Relaxed surfaces of CuGdCr4S8 (F-43m)

Miller indices refer to the conventional cell with roughly a = 10.3 Å. A slab's termination, or an adsorbate's site, needn't be the most stable one. Unless it was free, the lattice is the bulk crystal's, which may come from another functional.

A (100) slab (16 Cr, 4 Cu, 4 Gd and 32 S atoms, net moment 76 μB), relaxed in r2SCAN with the first 26 atoms held:
56
Lattice="7.2488 0 0 0 14.4977 0 0 0 25.6314" pbc="T T F"
S 1.68 3.624 11.441
S 5.569 3.624 11.441
S 1.68 10.873 11.441
S 5.569 10.873 11.441
Cr 0 1.863 11.498
Cr 0 5.386 11.498
Cr 0 9.112 11.498
Cr 0 12.635 11.498
S 1.544 0 11.724
S 5.705 0 11.724
S 1.544 7.249 11.724
S 5.705 7.249 11.724
Cu 3.624 3.624 12.816
Cu 3.624 10.873 12.816
S 0 1.544 13.907
S 0 5.705 13.907
S 0 8.793 13.907
S 0 12.954 13.907
Cr 1.863 0 14.133
Cr 5.386 0 14.133
Cr 1.863 7.249 14.133
Cr 5.386 7.249 14.133
S 3.624 1.68 14.191
S 3.624 5.569 14.191
S 3.624 8.928 14.191
S 3.624 12.818 14.191
S 3.624 2.126 8.583
S 3.624 5.143 8.585
S 3.624 9.355 8.585
S 3.624 12.372 8.583
Cu 0 0 8.86
S 0 2.093 9.05
Cr 1.838 3.666 9.119
Cr 5.411 3.666 9.119
S 0 5.228 9.108
S 0 9.27 9.108
Cr 1.838 10.831 9.119
Cr 5.411 10.831 9.119
S 0 12.404 9.05
Gd 3.624 0 10.06
Gd 3.624 7.249 10.092
Gd 0 3.656 15.557
Gd 0 10.842 15.557
Cr 3.624 1.921 16.512
Cr 3.624 5.494 16.511
S 2.011 7.249 16.523
S 5.238 7.249 16.523
Cr 3.624 9.004 16.511
Cr 3.624 12.577 16.512
S 2.096 0 16.582
S 5.153 0 16.582
Cu 0 0 16.742
S 2.116 3.641 17.05
S 5.133 3.641 17.05
S 2.116 10.857 17.05
S 5.133 10.857 17.05

A (110) slab (12 Cr, 3 Cu, 3 Gd and 24 S atoms, net moment 57 μB), relaxed in r2SCAN:
42
Lattice="7.2488 0 0 0 10.2514 0 0 0 26.7901" pbc="T T F"
S 0 5.832 7.381
S 0 1.505 8.23
Cr 0 3.88 8.379
Gd 0 7.549 9.372
S 1.985 9.212 9.737
S 5.264 9.212 9.737
Cr 1.604 1.258 9.944
Cr 5.645 1.258 9.944
S 1.713 3.705 9.934
S 5.536 3.705 9.934
Cu 3.624 4.818 10.378
S 3.624 1.123 11.202
Cr 3.624 8.987 11.516
S 0 1.447 11.622
Cr 0 3.908 11.643
S 0 6.353 11.769
S 3.624 6.575 11.754
Gd 3.624 2.483 13.395
S 1.611 4.129 13.395
S 5.638 4.129 13.395
Cr 1.838 6.569 13.395
Cr 5.411 6.569 13.395
S 1.988 8.964 13.395
S 5.261 8.964 13.395
Cu 0 10.183 13.395
S 0 6.353 15.021
S 3.624 6.575 15.037
Cr 0 3.908 15.147
S 0 1.447 15.168
Cr 3.624 8.987 15.274
S 3.624 1.123 15.588
Cu 3.624 4.818 16.413
Cr 1.604 1.258 16.846
Cr 5.645 1.258 16.846
S 1.713 3.705 16.856
S 5.536 3.705 16.856
S 1.985 9.212 17.053
S 5.264 9.212 17.053
Gd 0 7.549 17.418
Cr 0 3.88 18.411
S 0 1.505 18.561
S 0 5.832 19.41

A (100) slab (8 Cr, 2 Cu, 2 Gd and 16 S atoms, net moment 38 μB), relaxed in r2SCAN with the first 14 atoms held:
28
Lattice="7.2488 0 0 0 7.2488 0 0 0 24.5398" pbc="T T F"
Gd 0 3.624 10.253
S 3.624 1.68 11.441
S 3.624 5.569 11.441
Cr 1.863 0 11.498
Cr 5.386 0 11.498
S 0 1.544 11.724
S 0 5.705 11.724
Cu 3.624 3.624 12.816
S 1.544 0 13.907
S 5.705 0 13.907
Cr 0 1.863 14.133
Cr 0 5.386 14.133
S 1.68 3.624 14.191
S 5.569 3.624 14.191
S 2.09 3.624 8.662
S 5.159 3.624 8.662
Cu 0 0 8.961
S 2.1 0 9.014
S 5.149 0 9.014
Cr 3.624 1.884 9.133
Cr 3.624 5.365 9.133
Gd 3.624 0 15.618
S 0 2.011 16.499
Cr 1.793 3.624 16.514
Cr 5.456 3.624 16.514
S 0 5.238 16.499
S 3.624 2.131 17.054
S 3.624 5.118 17.054

A (210) slab (20 Cr, 5 Cu, 5 Gd and 40 S atoms, net moment 95 μB), relaxed in r2SCAN with the first 29 atoms held:
70
Lattice="10.2514 0 0 -5.1257 11.4614 0 0 0 28.4969" pbc="T T F"
Gd 2.563 1.146 11.956
S -1.092 5.073 12.275
Cr 3.808 10.936 12.513
S 1.375 11.014 12.487
Cr 1.317 5.174 12.577
S -4.034 10.634 12.614
S 3.751 5.2 12.655
Cu 0 9.169 13.102
S 8.876 1.677 13.55
Cr 6.443 1.703 13.627
S 6.217 7.705 13.59
S 1.375 7.324 13.717
Cr 3.808 7.402 13.691
S 4.034 1.804 13.93
Gd -2.563 5.731 14.248
S 4.034 9.657 14.567
S 1.375 4.137 14.78
Cr 3.808 4.06 14.806
S 6.217 3.757 14.906
Cr -3.808 9.758 14.87
S -1.375 9.784 14.947
Cu 0 2.292 15.395
S 3.751 6.262 15.842
S 6.217 0.828 15.883
Cr 1.317 6.288 15.92
S 1.375 0.447 16.01
Cr 3.808 0.525 15.984
S -1.092 6.389 16.222
Gd 2.563 10.315 16.541
S 4.52 7.172 7.479
Cr 6.531 7.483 8.338
S -1.325 7.556 8.252
S 1.163 10.093 8.939
S -3.55 9.619 9.149
Gd 2.679 7.926 9.195
Cr -1.146 9.711 9.336
S 4.067 0.562 9.88
Cu 4.965 10.523 10.034
Cr 6.372 0.51 10.379
S 8.766 0.727 10.356
S 1.134 6.187 10.359
S 6.666 6.41 10.378
Cr -1.151 6.573 10.389
S 1.031 3.1 11.265
S 6.554 2.743 11.423
Cu 5.506 4.727 11.357
Cr -3.78 8.581 11.413
S -1.364 8.647 11.405
S 3.99 8.686 11.425
Cr 8.996 2.779 11.539
S 3.966 2.81 16.938
S -3.698 8.704 17.039
Cr -1.266 8.722 16.979
Cr 6.421 2.838 17.09
S 8.855 2.786 17.076
Cu 5.522 6.709 17.141
S 1.036 8.349 17.212
Cr -1.156 4.851 18.097
S 6.657 5.02 18.125
S 1.146 5.21 18.101
S -1.427 10.81 18.054
Cr -3.826 10.94 18.119
S 4.092 10.838 18.588
Cr 9.04 1.695 19.134
S 6.639 1.761 19.193
Gd 2.726 3.428 19.241
S 1.136 1.33 19.56
Cr 6.521 3.846 20.119
S -1.343 3.843 20.214
S 4.517 4.195 20.99

A (311) slab (16 Cr, 4 Cu, 4 Gd and 32 S atoms, net moment 76 μB), relaxed in r2SCAN with the first 21 atoms held:
56
Lattice="7.2488 0 0 -3.6244 12.0208 0 0 0 27.7437" pbc="T T F"
S 1.544 1.72 12.07
S 5.705 1.72 12.07
S 3.624 7.81 12.213
S 0 7.812 12.528
Cu 3.624 5.464 12.628
Cr -1.863 9.304 12.982
Cr 1.863 9.304 12.982
Cr 0 3.309 13.068
Gd 3.624 1.093 13.401
S 3.624 10.848 13.646
S 0 10.604 13.844
S 1.68 4.878 13.872
S 5.569 4.878 13.872
Cr 0 6.496 14.571
S -1.544 8.277 15.161
S 1.544 8.277 15.161
S 0 2.346 15.304
S 3.624 2.347 15.619
Cu 0 0 15.719
Cr 1.762 3.84 16.073
Cr 5.487 3.84 16.073
S 5.148 4.021 7.886
S 2.873 7.175 8.573
Cr 4.529 5.661 9.102
S -0.021 1.224 9.302
S 3.579 1.294 9.326
S -1.276 7.36 9.38
Cr 5.418 2.732 9.869
Cr 1.762 2.599 9.995
Cr 4.029 8.646 10.042
Cu 0.134 11.285 10.187
Gd 1.191 6.488 10.555
S -0.026 4.141 10.727
S 3.459 4.368 10.664
S 2.065 10.222 10.717
S -1.863 10.418 10.852
Cr 3.621 11.975 11.397
Cr 0.031 9.835 16.131
S 0.003 5.376 16.684
S 3.592 5.317 16.849
Gd 3.618 7.961 16.763
S -1.644 11.402 16.891
S 1.724 11.434 16.891
Cr 3.653 1.001 17.609
S 1.866 2.511 18.101
S 5.102 2.906 18.389
S 0.133 8.908 18.421
Cu 0.434 6.642 18.577
Cr 3.104 4.257 18.949
Cr -1.752 10.548 19.068
Cr 1.906 10.566 19.059
S 3.705 8.961 19.154
S 0.069 11.926 19.721
Gd 0.001 2.661 19.87
S -3.524 11.981 19.901
S 1.234 5.112 20.073
